Relaxed structures from a DFT study of interstitial H near the interface of HfO2 on Si(001)

They can include metastable forms and reference structures, such as a clean host or a free molecule. Learned potentials proposed many of the starting structures, and made any amorphous part.

A periodic cell (H9Hf78O180Si208, charge +1), relaxed in HSE06:
475
Lattice="10.8885 10.8885 0 -10.8885 10.8885 0 -0.3885 -0.5417 31.6355" pbc="T T T"
O -4.366 9.6 0.006
O 6.54 9.607 0.01
O 1.369 9.374 0.189
O 1.371 20.26 0.181
O 1.205 4.148 0.32
O 1.208 15.056 0.308
Si -3.229 8.408 0.402
Si 7.679 8.414 0.397
Si 0.186 10.489 0.4
Si 0.191 21.375 0.402
Si -5.479 10.748 0.467
Si 5.434 10.761 0.47
Si 2.419 3.076 0.559
Si 2.419 13.982 0.55
Si -0.007 5.193 0.659
Si 2.431 8.244 0.702
Si -5.03 15.862 0.734
Si 5.861 15.863 0.735
Si -0.007 16.093 0.661
Si 2.425 19.126 0.707
Si -3.415 14.079 0.775
Si 7.478 14.083 0.778
Si 1.255 1.318 1.689
Si -1.533 9.493 1.705
Si 9.368 9.491 1.71
Si 1.245 12.23 1.665
Si 4.001 4.101 1.935
Si -4.172 6.809 1.9
Si 6.739 6.803 1.884
Si -6.93 9.522 1.891
Si 3.97 9.532 1.876
Si -4.319 12.244 1.891
Si 6.583 12.25 1.902
Si -1.56 14.932 1.949
Si 3.998 15.001 1.932
Si -1.559 4.046 1.955
Si 1.166 6.761 1.959
Si 1.162 17.65 1.973
Si -2.842 10.876 3.137
Si 8.063 10.881 3.136
Si 2.591 10.959 3.147
Si -0.137 2.609 3.158
Si -5.586 8.133 3.239
Si 5.337 8.149 3.208
Si -0.233 8.158 3.2
Si -8.318 10.912 3.19
Si -0.137 13.502 3.16
Si -0.232 19.051 3.217
Si 2.599 5.446 3.264
Si -2.819 5.493 3.307
Si -5.65 13.559 3.311
Si 5.246 13.576 3.304
Si 2.61 16.341 3.275
Si -2.818 16.374 3.311
Si 1.227 4.009 4.536
Si -4.204 9.523 4.535
Si 6.706 9.525 4.534
Si 1.157 9.604 4.459
Si 1.215 14.917 4.533
Si 1.181 20.42 4.531
Si 3.989 6.78 4.575
Si -6.995 12.209 4.641
Si -1.509 12.201 4.557
Si 3.897 12.234 4.637
Si 9.391 12.201 4.565
Si -4.237 14.962 4.586
Si 6.65 14.977 4.59
Si 3.93 17.704 4.63
Si -1.493 6.833 4.666
Si -1.483 17.704 4.666
Si 2.765 8.409 5.69
Si -0.165 5.351 5.904
Si -5.58 10.847 5.929
Si -0.166 10.865 5.947
Si 5.345 10.887 5.908
Si 10.724 10.853 5.942
Si -2.865 13.583 5.92
Si 8.016 13.581 5.909
Si -0.11 16.292 5.935
Si 2.535 19.062 5.93
Si 2.541 2.69 5.97
Si 5.3 5.42 5.977
Si -2.898 8.176 5.962
Si 8.011 8.177 5.958
Si 2.541 13.601 5.964
Si 5.282 16.316 5.965
H 1.828 7.592 6.685
Si 1.179 1.329 7.305
Si -1.53 4.034 7.291
Si 3.92 4.046 7.313
Si -4.249 6.802 7.303
Si 6.661 6.802 7.298
Si -6.963 9.503 7.28
Si -1.53 9.508 7.317
Si 9.37 9.51 7.327
Si 3.99 9.568 7.3
Si -4.232 12.221 7.291
Si 1.18 12.238 7.297
Si 6.668 12.239 7.301
Si -1.501 14.946 7.271
Si 3.915 14.954 7.322
Si 1.219 17.667 7.31
Si 0.993 6.543 7.542
Si -2.88 5.427 8.626
Si 5.276 8.129 8.65
Si -8.323 10.863 8.629
Si 2.552 10.874 8.624
Si -2.857 16.316 8.621
Si -0.171 2.689 8.661
Si -5.627 8.139 8.656
Si -0.235 8.146 8.738
Si -2.889 10.867 8.685
Si 8 10.863 8.682
Si -5.596 13.571 8.667
Si -0.168 13.596 8.658
Si 5.28 13.577 8.664
Si 2.567 16.314 8.694
Si -0.164 19.017 8.668
Si 2.599 5.359 8.757
Si -1.524 1.347 10.027
Si -4.232 4.079 9.984
Si -6.948 6.78 10.045
Si -9.667 9.501 9.991
Si -4.282 9.495 10.024
Si 1.227 9.5 9.998
Si 6.609 9.494 10.025
Si -6.992 12.209 10.01
Si -1.518 12.244 10.017
Si 3.894 12.211 10.012
Si 1.189 14.938 10.036
Si -4.219 14.973 9.974
Si -1.522 17.646 10.024
Si 1.172 4.011 10.073
Si -1.57 6.739 10.069
Si 3.945 6.789 10.055
Si -0.127 -0.015 11.341
Si -0.13 10.88 11.338
Si -2.867 13.64 11.348
Si -2.871 2.75 11.35
Si 2.552 2.653 11.415
Si -5.584 5.396 11.384
Si -0.169 5.403 11.424
Si 5.315 5.393 11.38
Si -2.964 8.093 11.386
Si 7.952 8.086 11.358
Si -8.323 8.152 11.371
Si 2.564 8.15 11.381
Si -5.657 10.853 11.385
Si 5.229 10.851 11.382
Si 2.544 13.563 11.393
Si -0.161 16.299 11.407
Si -1.532 9.491 12.586
Si 9.357 9.489 12.585
Si -4.303 12.317 12.622
Si 6.582 12.314 12.623
Si 3.941 4.028 12.719
Si 1.243 6.765 12.73
Si 3.937 14.914 12.719
Si 1.245 17.656 12.723
Si 1.192 1.309 12.801
Si -1.528 4.052 12.802
Si -4.274 6.725 12.818
Si 6.631 6.729 12.802
Si -7.005 9.485 12.788
Si 3.886 9.487 12.791
Si 1.196 12.209 12.788
Si -1.521 14.948 12.79
Si -2.901 10.931 13.803
Si 7.986 10.927 13.801
Si -0.199 8.145 13.955
Si -0.198 19.031 13.953
Si 2.647 5.403 14.09
Si -5.676 8.083 14.145
Si 5.222 8.08 14.136
Si -5.615 13.581 14.126
Si 5.27 13.58 14.126
Si 2.644 16.294 14.088
Si -0.129 2.717 14.169
Si -2.895 5.368 14.208
Si -8.345 10.849 14.196
Si 2.541 10.856 14.19
Si -0.128 13.61 14.161
Si -2.89 16.257 14.2
Si -4.214 9.594 15.144
Si 6.674 9.593 15.144
Si -1.652 1.314 15.293
Si -1.648 12.207 15.291
Si -1.424 6.768 15.403
Si -9.772 9.411 15.424
Si 1.117 9.417 15.42
Si -1.425 17.656 15.4
Si 1.304 4.089 15.505
Si -6.926 12.192 15.548
Si 3.96 12.192 15.548
Si 1.303 14.978 15.503
Si -4.3 4.022 15.594
Si -6.972 6.714 15.625
Si 3.923 6.715 15.62
Si -4.295 14.913 15.591
Si -2.783 8.347 16.428
Si 8.105 8.345 16.427
Si 1.984 7.61 16.636
Si -0.569 10.596 16.552
Si 10.319 10.592 16.553
Si 1.977 18.494 16.643
Si 0.331 5.862 16.704
Si -5.34 10.877 16.741
Si 5.544 10.874 16.739
Si 0.325 16.746 16.704
Si -3.21 13.18 16.766
Si 7.675 13.177 16.767
Si 2.907 2.96 16.877
Si 2.904 13.849 16.876
Si 5.138 5.199 17.095
Si 5.134 16.086 17.096
O -1.717 9.487 17.189
O 9.171 9.483 17.19
O -3.914 7.659 17.323
O 6.973 7.659 17.323
O -4.255 12 17.3
O 6.629 11.997 17.301
O 4.025 4.014 17.542
O 4.022 14.902 17.545
O -0.302 0.412 18.012
H -2.515 2.828 17.957
H 2.188 8.037 18.037
O -5.894 9.906 17.954
O 4.991 9.904 17.953
O -0.303 11.303 18.012
H -2.512 13.72 17.957
H 2.178 18.919 18.044
O -0.032 5.412 18.208
O -0.038 16.295 18.207
O 2.339 2.31 18.259
O 2.336 13.198 18.258
O -5.166 5.753 18.516
O 5.723 5.754 18.517
Hf -4.917 7.999 19.033
Hf 5.971 7.998 19.034
Hf -1.666 10.229 19.302
Hf 9.224 10.226 19.302
O -3.172 8.975 19.406
O 7.717 8.973 19.407
Hf 0.994 1.395 19.451
O -9.217 10.297 19.534
O 1.67 10.297 19.534
Hf 0.993 12.284 19.452
O -6.984 7.896 19.571
O 3.904 7.895 19.57
Hf -7.213 10.003 19.706
Hf 3.674 10.002 19.705
O -0.318 2.834 19.777
O -0.319 13.722 19.781
O -2.312 6.143 19.852
O -2.808 11.779 19.886
O 8.08 11.776 19.883
O -6.56 11.952 19.946
O 4.326 11.952 19.944
O -2.313 17.03 19.855
Hf -0.779 4.853 19.957
O -4.92 13.899 20.046
O 5.967 13.899 20.042
Hf -0.78 15.74 19.96
Hf -6.947 14.058 20.224
Hf 3.94 14.06 20.222
O -0.782 8.747 20.3
O -0.782 19.635 20.302
O 2.483 4.562 20.487
Hf -4.061 4.952 20.45
O 2.482 15.452 20.488
Hf -4.061 15.839 20.454
O -2.385 3.771 20.644
O -5.402 9.726 20.615
O 5.487 9.726 20.613
O -4.372 7.119 20.732
O 6.515 7.119 20.735
O -2.385 14.66 20.651
O -0.403 0.377 20.768
O -0.403 11.265 20.77
Hf -4.644 11.779 20.781
Hf 6.243 11.781 20.776
O 4.812 5.058 21.056
Hf 3.333 6.617 21.132
O -8.801 12.867 21.055
O 2.088 12.869 21.056
O 4.812 15.947 21.055
Hf 3.334 17.507 21.134
Hf -2.51 7.846 21.166
Hf -2.509 18.733 21.167
Hf -1.681 2.006 21.371
Hf -1.681 12.894 21.376
O 0.338 5.276 21.535
Hf -10.038 9.578 21.469
Hf 0.849 9.578 21.469
O 0.338 16.166 21.537
O 1.513 7.646 21.572
O -7.95 10.075 21.627
O 2.938 10.076 21.627
O 1.514 18.535 21.576
O -3.277 9.896 21.889
O 7.612 9.893 21.889
O -3.577 12.819 22.19
O 7.313 12.82 22.184
O -6.851 13.773 22.247
O 4.04 13.773 22.246
Hf 1.653 3.812 22.28
O -6.472 7.672 22.32
O 4.415 7.672 22.318
Hf 1.654 14.702 22.281
O -1.754 6.355 22.417
O -1.755 17.244 22.421
O -3.991 4.943 22.495
O -3.992 15.829 22.5
O -0.227 2.82 22.551
O -5.652 11.357 22.645
O 5.24 11.358 22.641
O -0.226 13.71 22.553
Hf 5.695 9.11 22.749
Hf -7.698 11.756 22.738
Hf 3.194 11.759 22.735
O -0.71 8.738 22.841
Hf -5.193 9.112 22.752
O -0.71 19.627 22.844
O 3.033 5.443 22.928
O 3.034 16.331 22.929
Hf 0.153 6.768 22.993
Hf 0.153 17.657 22.996
O -3.474 7.966 23.239
O 7.413 7.965 23.243
Hf -5.877 15.424 23.225
Hf 5.014 15.425 23.223
O -9.814 10.64 23.261
O 1.073 10.637 23.264
O -1.655 11.652 23.392
O 9.23 11.651 23.391
O 2.031 2.257 23.669
Hf -2.274 9.758 23.71
Hf 8.614 9.757 23.71
O 2.033 13.146 23.669
Hf -3.054 6.013 24.017
Hf -3.055 16.901 24.021
Hf 0.206 1.479 24.082
O 0.863 5.048 24.053
Hf -4.12 12.381 24.098
Hf 0.208 12.369 24.084
Hf 6.773 12.383 24.092
O 0.863 15.937 24.056
O 1.628 7.732 24.34
O 1.628 18.62 24.344
O -4.217 10.36 24.429
O 6.668 10.361 24.431
O -4.924 14.136 24.412
O 5.977 14.139 24.405
O -5.154 5.996 24.514
O 5.732 5.995 24.516
O -7.583 10.634 24.488
O 3.308 10.635 24.483
O -0.957 6.653 24.835
O -5.913 8.587 24.754
O 4.975 8.585 24.751
O -0.959 17.542 24.838
Hf 2.611 5.998 24.939
Hf 2.612 16.885 24.941
O 3.663 4.252 25.082
O 3.667 15.14 25.082
O -2.341 4.422 25.213
Hf 1.66 9.587 25.243
O -2.343 15.309 25.218
Hf -9.229 9.584 25.252
O 0.247 2.857 25.537
O 0.244 13.747 25.539
O -5.763 12.223 25.598
O 5.127 12.229 25.591
O -2.025 9.613 25.699
O 8.863 9.612 25.699
Hf -0.376 4.8 25.761
O -3.236 7.043 25.844
O -10.154 11.294 25.788
O 0.739 11.296 25.789
O -2.903 12.406 25.763
O 7.988 12.407 25.759
Hf -0.376 15.691 25.765
O -3.238 17.93 25.848
Hf -6.094 10.272 25.885
Hf 4.803 10.275 25.876
Hf -5.21 7.253 26.102
Hf 5.675 7.254 26.104
Hf -6.502 13.893 26.392
Hf 4.386 13.892 26.396
O 1.409 5.65 26.535
O -7.231 6.827 26.488
O 3.654 6.826 26.489
O 1.411 16.542 26.539
Hf -1.473 7.772 26.561
Hf -1.474 18.662 26.565
O 0.349 8.72 26.723
O 0.349 19.607 26.728
O -7.824 9.484 26.773
O 3.069 9.481 26.763
Hf -3.085 3.293 26.85
O -4.946 4.186 26.902
Hf -3.085 14.18 26.856
O -4.948 15.072 26.905
O -4.658 9.192 27.047
O 6.228 9.191 27.045
O 2.519 2.695 27.342
Hf -2.864 10.761 27.304
Hf 8.028 10.765 27.303
O 2.517 13.587 27.34
Hf 0.493 1.827 27.354
O -1.105 3.387 27.355
Hf 0.491 12.717 27.355
O -1.106 14.277 27.359
O -0.983 5.992 27.508
O -0.985 16.881 27.509
O -1.05 0.493 27.861
O -6.38 11.203 27.943
O 4.508 11.207 27.935
O -1.051 11.38 27.86
O -3.765 12.593 28.027
O 7.126 12.597 28.022
Hf 2.314 6.638 28.102
O -4.781 6.736 28.125
O 6.099 6.738 28.129
Hf 2.322 17.537 28.106
O -1.977 8.9 28.207
O 8.91 8.902 28.209
O -9.443 11.102 28.547
O 1.445 11.102 28.547
O -3.057 4.333 28.736
O 3.672 5.282 28.687
Hf -0.061 9.719 28.678
Hf 3.126 9.916 28.747
O -3.061 15.222 28.739
O 3.676 16.177 28.691
Hf -0.061 20.609 28.684
Hf -7.76 9.92 28.77
O -6.149 13.835 28.773
O 4.739 13.839 28.765
Hf -5.034 4.884 28.885
Hf -5.037 15.773 28.886
Hf -0.798 4.621 29.017
O -9.229 8.449 28.979
O 1.661 8.444 28.971
Hf -0.795 15.514 29.022
O 0.538 2.971 29.086
O 0.538 13.863 29.087
Hf 2.512 3.61 29.16
O 1.202 5.35 29.184
Hf -4.5 8.489 29.173
Hf 6.395 8.494 29.171
O -3.929 10.447 29.174
O 6.961 10.453 29.167
Hf 2.511 14.506 29.156
O 1.203 16.246 29.181
O -6.468 8.504 29.298
O 4.429 8.527 29.314
Hf -5.238 12.049 29.272
Hf 5.649 12.052 29.266
O -3.388 7.39 30.514
O 7.512 7.397 30.508
O -0.652 10.225 30.52
O 10.239 10.232 30.524
O -6.375 10.93 30.707
O 4.544 10.958 30.722
O -5.49 4.844 30.812
O -8.113 13.329 30.761
O 2.779 13.339 30.755
O -5.503 15.734 30.812
O -1.1 5.099 30.922
H -3.581 13.19 30.94
H 7.318 13.192 30.945
O -1.103 15.998 30.923
H 2.69 7.023 31.184
H 2.687 17.904 31.191

A periodic cell (H9Hf78O180Si208, net moment 1 μB), relaxed in HSE06:
475
Lattice="10.8885 10.8885 0 -10.8885 10.8885 0 -0.3885 -0.5417 31.6355" pbc="T T T"
O 1.333 9.367 0.181
O 1.335 20.252 0.18
O 1.181 4.144 0.309
O 1.19 15.056 0.292
Si -3.259 8.402 0.393
Si 7.64 8.402 0.399
Si 0.16 10.493 0.397
Si -5.521 10.732 0.446
Si 5.376 10.731 0.446
Si 0.163 21.377 0.405
Si 2.398 13.98 0.545
Si 2.4 3.079 0.557
Si -0.026 5.193 0.66
Si 2.392 8.236 0.705
Si -5.055 15.865 0.735
Si 5.822 15.858 0.725
Si -0.023 16.094 0.656
Si 2.394 19.124 0.709
Si -3.445 14.079 0.767
Si 7.44 14.077 0.764
Si 1.231 1.32 1.686
Si -1.565 9.494 1.691
Si 9.331 9.49 1.704
Si 1.227 12.227 1.661
Si -1.59 4.04 1.938
Si 3.973 4.109 1.934
Si -4.219 6.807 1.879
Si 6.693 6.807 1.899
Si -6.962 9.521 1.89
Si 3.931 9.52 1.883
Si -4.355 12.238 1.868
Si 6.538 12.235 1.871
Si -1.584 14.934 1.936
Si 3.97 14.993 1.936
Si 1.133 6.758 1.969
Si 1.138 17.646 1.977
Si -2.874 10.878 3.122
Si 2.55 10.947 3.15
Si 8.019 10.876 3.127
Si -0.161 13.505 3.146
Si -0.164 2.611 3.152
Si -5.614 8.133 3.232
Si 5.28 8.134 3.234
Si -0.268 8.168 3.195
Si -8.343 10.916 3.189
Si -0.261 19.05 3.212
Si -2.871 5.486 3.277
Si 2.584 5.453 3.271
Si -5.676 13.559 3.3
Si 5.215 13.556 3.299
Si 2.586 16.337 3.277
Si -2.843 16.373 3.303
Si 1.197 4.022 4.526
Si -4.228 9.522 4.526
Si 6.667 9.518 4.533
Si 1.146 9.579 4.47
Si -1.535 12.208 4.541
Si 1.193 14.91 4.531
Si 1.157 20.417 4.526
Si -1.544 6.822 4.625
Si 3.905 6.814 4.624
Si -7.019 12.214 4.639
Si 3.869 12.212 4.634
Si 9.36 12.198 4.552
Si -4.265 14.965 4.58
Si 6.626 14.961 4.577
Si 3.91 17.7 4.627
Si -1.508 17.7 4.663
Si 2.518 8.251 5.845
Si -0.188 5.391 5.868
Si -2.914 8.179 5.948
Si -5.598 10.849 5.922
Si 5.29 10.848 5.921
Si -0.193 10.866 5.92
Si 10.701 10.853 5.934
Si -2.887 13.585 5.909
Si 8.005 13.583 5.91
Si -0.13 16.289 5.93
Si 2.517 19.061 5.926
Si 2.515 2.7 5.964
Si 5.265 5.429 5.961
Si 7.984 8.173 5.954
Si 2.522 13.591 5.958
Si 5.267 16.309 5.956
Si 0.978 7.007 7.063
Si 1.165 1.326 7.296
Si 3.957 3.999 7.307
Si -1.52 4.054 7.271
Si -4.26 6.798 7.289
Si 6.636 6.794 7.295
Si -6.976 9.501 7.274
Si -1.563 9.536 7.305
Si 3.906 9.503 7.273
Si 9.352 9.504 7.32
Si -4.236 12.21 7.284
Si 1.16 12.225 7.287
Si 6.642 12.22 7.286
Si -1.519 14.94 7.266
Si 3.901 14.946 7.313
Si 1.204 17.662 7.306
H 1.941 6.154 8.014
Si -0.177 2.695 8.648
Si -2.879 5.428 8.609
Si -5.635 8.135 8.646
Si 5.251 8.128 8.641
Si -8.334 10.859 8.624
Si 2.549 10.869 8.614
Si -0.18 13.589 8.649
Si -2.872 16.311 8.617
Si -0.231 8.184 8.662
Si -2.907 10.872 8.678
Si 7.988 10.861 8.678
Si -5.585 13.545 8.664
Si 5.276 13.574 8.654
Si 2.557 16.308 8.688
Si -0.177 19.015 8.663
Si 2.83 5.134 8.98
Si -1.525 1.345 10.015
Si -4.229 4.078 9.969
Si -1.531 6.746 10.01
Si -6.954 6.774 10.037
Si -9.675 9.496 9.986
Si -4.285 9.486 10.016
Si 1.221 9.496 9.976
Si 6.6 9.484 10.016
Si -6.996 12.2 10.007
Si -1.524 12.236 10.013
Si 3.889 12.207 10
Si 1.18 14.93 10.029
Si -4.222 14.962 9.975
Si -1.532 17.64 10.02
Si 1.169 3.97 10.101
Si 4.006 6.778 10.11
Si -0.129 -0.018 11.34
Si -2.871 2.747 11.341
Si -2.937 8.081 11.348
Si -0.128 10.87 11.329
Si -2.866 13.633 11.347
Si 2.551 2.627 11.429
Si -5.583 5.39 11.372
Si -0.165 5.408 11.403
Si 5.35 5.379 11.418
Si -8.327 8.147 11.366
Si 2.559 8.142 11.364
Si 7.947 8.08 11.358
Si -5.66 10.841 11.38
Si 5.225 10.846 11.373
Si 2.543 13.558 11.385
Si -0.167 16.293 11.402
Si -1.53 9.482 12.574
Si 9.356 9.483 12.58
Si -4.305 12.308 12.619
Si 6.582 12.308 12.614
Si 3.944 4.014 12.721
Si 1.247 6.757 12.721
Si 3.938 14.909 12.71
Si 1.243 17.649 12.718
Si 1.198 1.284 12.817
Si -1.52 4.051 12.787
Si -4.257 6.72 12.792
Si 6.661 6.718 12.83
Si -7.005 9.475 12.787
Si 3.885 9.476 12.781
Si 1.198 12.201 12.781
Si -1.518 14.94 12.791
Si -2.899 10.921 13.795
Si 7.987 10.923 13.797
Si -0.196 8.138 13.945
Si -0.196 19.026 13.952
Si 2.65 5.394 14.087
Si -5.663 8.072 14.129
Si 5.226 8.073 14.133
Si -5.613 13.571 14.131
Si 5.271 13.575 14.118
Si 2.646 16.287 14.082
Si -0.125 2.711 14.162
Si -2.889 5.362 14.195
Si -8.342 10.829 14.21
Si 2.545 10.848 14.183
Si -0.123 13.601 14.158
Si -2.868 16.248 14.222
Si -4.21 9.586 15.14
Si 6.678 9.587 15.142
Si -1.647 1.309 15.287
Si -1.645 12.197 15.284
Si -1.42 6.762 15.395
Si -9.768 9.396 15.431
Si 1.12 9.41 15.414
Si -1.408 17.65 15.414
Si 1.307 4.082 15.504
Si 3.964 12.185 15.544
Si 1.309 14.971 15.501
Si -4.294 4.016 15.584
Si -6.961 6.706 15.614
Si 3.926 6.708 15.617
Si -6.922 12.182 15.555
Si -4.289 14.903 15.595
Si -2.776 8.34 16.422
Si 8.112 8.341 16.426
Si -0.564 10.589 16.549
Si 1.987 7.604 16.632
Si 10.324 10.588 16.552
Si 1.993 18.483 16.645
Si 0.333 5.856 16.701
Si -5.334 10.866 16.741
Si 5.55 10.87 16.737
Si 0.342 16.74 16.712
Si -3.204 13.168 16.764
Si 7.679 13.172 16.76
Si 2.912 2.956 16.877
Si 2.911 13.843 16.873
Si 5.142 5.193 17.094
Si 5.142 16.079 17.09
O -1.712 9.481 17.19
O 9.172 9.484 17.194
O -3.903 7.652 17.324
O 6.981 7.656 17.325
O -4.246 11.986 17.304
O 6.632 11.995 17.301
O 4.03 4.009 17.549
O 4.031 14.895 17.545
O -0.298 0.411 18.013
H -2.513 2.826 17.951
H 2.189 8.034 18.033
O -5.884 9.895 17.959
O 4.999 9.901 17.956
O -0.298 11.298 18.011
H -2.505 13.706 17.956
H 2.201 18.914 18.044
O -0.031 5.411 18.208
O -0.024 16.29 18.216
O 2.344 2.313 18.265
O 2.342 13.198 18.259
O -5.161 5.749 18.513
O 5.727 5.752 18.517
Hf -4.912 7.997 19.026
Hf 5.975 7.997 19.029
Hf -1.663 10.227 19.3
Hf 9.225 10.227 19.302
O -3.171 8.975 19.407
O 7.719 8.973 19.408
Hf 0.996 12.283 19.449
Hf 0.996 1.394 19.45
O -9.211 10.298 19.538
O 1.676 10.298 19.536
O -6.977 7.896 19.574
O 3.909 7.896 19.572
Hf -7.207 10.003 19.708
Hf 3.681 10.004 19.705
O -0.314 2.835 19.78
O -0.316 13.721 19.782
O -2.308 6.142 19.855
O -2.805 11.778 19.889
O 8.083 11.778 19.886
O -6.557 11.953 19.944
O 4.33 11.954 19.944
O -2.308 17.03 19.856
Hf -0.773 4.853 19.958
O -4.918 13.899 20.05
O 5.971 13.899 20.049
Hf -0.775 15.739 19.964
Hf -6.947 14.06 20.219
Hf 3.942 14.061 20.219
O -0.781 8.749 20.306
O -0.78 19.637 20.307
O 2.485 4.566 20.488
Hf -4.058 4.952 20.451
O 2.486 15.454 20.488
Hf -4.058 15.84 20.453
O -2.381 3.772 20.647
O -5.398 9.731 20.622
O 5.491 9.73 20.618
O -4.37 7.117 20.729
O 6.519 7.117 20.732
O -2.382 14.659 20.652
O -0.4 0.378 20.769
O -0.399 11.266 20.768
Hf -4.642 11.784 20.782
Hf 6.246 11.784 20.78
O 4.815 5.06 21.056
Hf 3.339 6.621 21.135
O -8.799 12.869 21.056
O 2.09 12.87 21.055
O 4.816 15.949 21.055
Hf 3.34 17.51 21.136
Hf -2.511 7.846 21.166
Hf -2.509 18.734 21.168
Hf -1.676 2.007 21.374
Hf -1.676 12.893 21.377
O 0.342 5.279 21.538
Hf -10.033 9.581 21.472
Hf 0.855 9.582 21.471
O 0.344 16.168 21.541
O 1.519 7.649 21.574
O -7.944 10.076 21.63
O 2.945 10.076 21.628
O 1.519 18.538 21.576
O -3.269 9.895 21.889
O 7.619 9.893 21.89
O -3.571 12.819 22.194
O 7.318 12.82 22.19
O -6.852 13.779 22.245
O 4.038 13.778 22.245
Hf 1.66 3.816 22.282
O -6.465 7.674 22.324
O 4.422 7.674 22.323
Hf 1.661 14.704 22.282
O -1.748 6.361 22.421
O -1.749 17.247 22.422
O -3.987 4.944 22.497
O -3.988 15.832 22.5
O -0.222 2.824 22.553
O -5.65 11.364 22.646
O 5.241 11.362 22.644
O -0.22 13.713 22.553
Hf -7.697 11.76 22.739
Hf 3.193 11.759 22.738
Hf -5.189 9.118 22.755
Hf 5.7 9.116 22.755
O 3.037 5.448 22.931
O -0.698 8.744 22.85
O 3.037 16.335 22.931
O -0.699 19.632 22.85
Hf 0.16 6.773 22.996
Hf 0.16 17.661 22.998
O -3.471 7.966 23.239
O 7.417 7.966 23.24
Hf -5.875 15.429 23.224
Hf 5.015 15.429 23.224
O -9.807 10.651 23.258
O 1.084 10.651 23.258
O -1.647 11.652 23.392
O 9.238 11.653 23.394
O 2.036 2.263 23.672
Hf -2.268 9.76 23.711
Hf 8.62 9.759 23.712
O 2.038 13.151 23.672
Hf -3.047 6.014 24.02
Hf -3.048 16.902 24.022
Hf 0.211 1.485 24.085
O 0.868 5.053 24.058
Hf -4.118 12.382 24.102
Hf 0.213 12.374 24.085
Hf 6.774 12.382 24.098
O 0.868 15.941 24.06
O 1.636 7.738 24.343
O 1.634 18.627 24.345
O -4.21 10.361 24.424
O 6.677 10.361 24.425
O -4.929 14.135 24.41
O 5.964 14.135 24.405
O -5.146 5.997 24.515
O 5.741 5.996 24.518
O -7.58 10.639 24.49
O 3.312 10.638 24.488
O -0.951 6.656 24.839
O -5.91 8.593 24.757
O 4.98 8.591 24.757
O -0.952 17.545 24.84
Hf 2.616 6.005 24.946
Hf 2.615 16.892 24.946
O 3.667 4.26 25.085
O 3.671 15.149 25.086
O -2.335 4.424 25.22
O -2.337 15.313 25.223
Hf -9.226 9.589 25.26
Hf 1.665 9.589 25.257
O 0.252 2.864 25.54
O 0.25 13.753 25.54
O -5.757 12.223 25.605
O 5.133 12.224 25.602
O -2.025 9.617 25.702
O 8.864 9.616 25.703
Hf -0.367 4.809 25.768
O -3.228 7.05 25.841
O -10.152 11.3 25.789
O 0.74 11.3 25.789
O -2.9 12.408 25.765
O 7.989 12.407 25.764
Hf -0.368 15.698 25.77
O -3.229 17.938 25.843
Hf -6.1 10.274 25.895
Hf 4.793 10.274 25.892
Hf -5.203 7.258 26.101
Hf 5.685 7.257 26.104
Hf -6.495 13.897 26.392
Hf 4.393 13.895 26.393
O 1.418 5.667 26.545
O -7.224 6.84 26.485
O 3.664 6.837 26.488
O 1.418 16.558 26.546
Hf -1.467 7.778 26.566
Hf -1.467 18.667 26.567
O 0.353 8.725 26.723
O 0.351 19.613 26.727
O -7.829 9.498 26.781
O 3.063 9.496 26.778
Hf -3.074 3.29 26.859
O -4.935 4.181 26.902
Hf -3.075 14.179 26.863
O -4.937 15.068 26.908
O -4.658 9.192 27.05
O 6.232 9.193 27.051
O 2.527 2.699 27.342
Hf -2.86 10.756 27.312
Hf 8.028 10.757 27.311
O 2.524 13.589 27.338
Hf 0.497 1.832 27.357
O -1.096 3.393 27.36
Hf 0.498 12.721 27.357
O -1.096 14.284 27.361
O -0.98 5.997 27.511
O -0.981 16.887 27.512
O -1.05 0.5 27.861
O -6.376 11.201 27.947
O 4.514 11.201 27.944
O -1.049 11.389 27.858
O -3.764 12.587 28.031
O 7.125 12.589 28.029
O -4.769 6.732 28.118
Hf 2.343 6.66 28.116
O 6.12 6.732 28.123
Hf 2.345 17.555 28.115
O -1.97 8.908 28.208
O 8.916 8.908 28.211
O 1.449 11.111 28.549
O -9.443 11.111 28.55
O -3.052 4.327 28.74
O 3.688 5.283 28.679
Hf -0.056 9.728 28.684
O -3.052 15.215 28.744
O 3.689 16.174 28.672
Hf -0.059 20.617 28.691
Hf -7.759 9.933 28.796
Hf 3.133 9.93 28.791
O -6.142 13.833 28.777
O 4.745 13.833 28.762
Hf -5.025 4.882 28.884
Hf -5.025 15.771 28.892
Hf -0.78 4.631 29.022
O -9.237 8.463 28.987
O 1.656 8.46 28.983
Hf -0.779 15.522 29.024
O 0.548 2.981 29.085
O 0.549 13.872 29.084
Hf 2.522 3.617 29.16
O 1.219 5.363 29.184
Hf -4.527 8.482 29.176
Hf 6.372 8.483 29.18
O -3.938 10.439 29.181
O 6.952 10.443 29.18
Hf 2.522 14.511 29.155
O 1.219 16.257 29.182
O -6.503 8.456 29.255
O 4.396 8.465 29.264
Hf -5.234 12.048 29.277
Hf 5.654 12.05 29.275
O -3.412 7.379 30.504
O 7.487 7.381 30.51
O -0.663 10.242 30.513
O 10.226 10.245 30.522
O -6.431 10.883 30.666
O 4.469 10.89 30.67
O -5.523 4.834 30.799
O -8.119 13.335 30.762
O 2.777 13.344 30.755
O -5.512 15.74 30.811
O -1.104 5.112 30.917
H -3.623 13.196 30.925
H 7.265 13.189 30.923
O -1.106 16.013 30.916
H 2.65 7.016 31.185
H 2.664 17.91 31.191
O -4.798 9.042 31.608
O 6.103 9.043 31.611
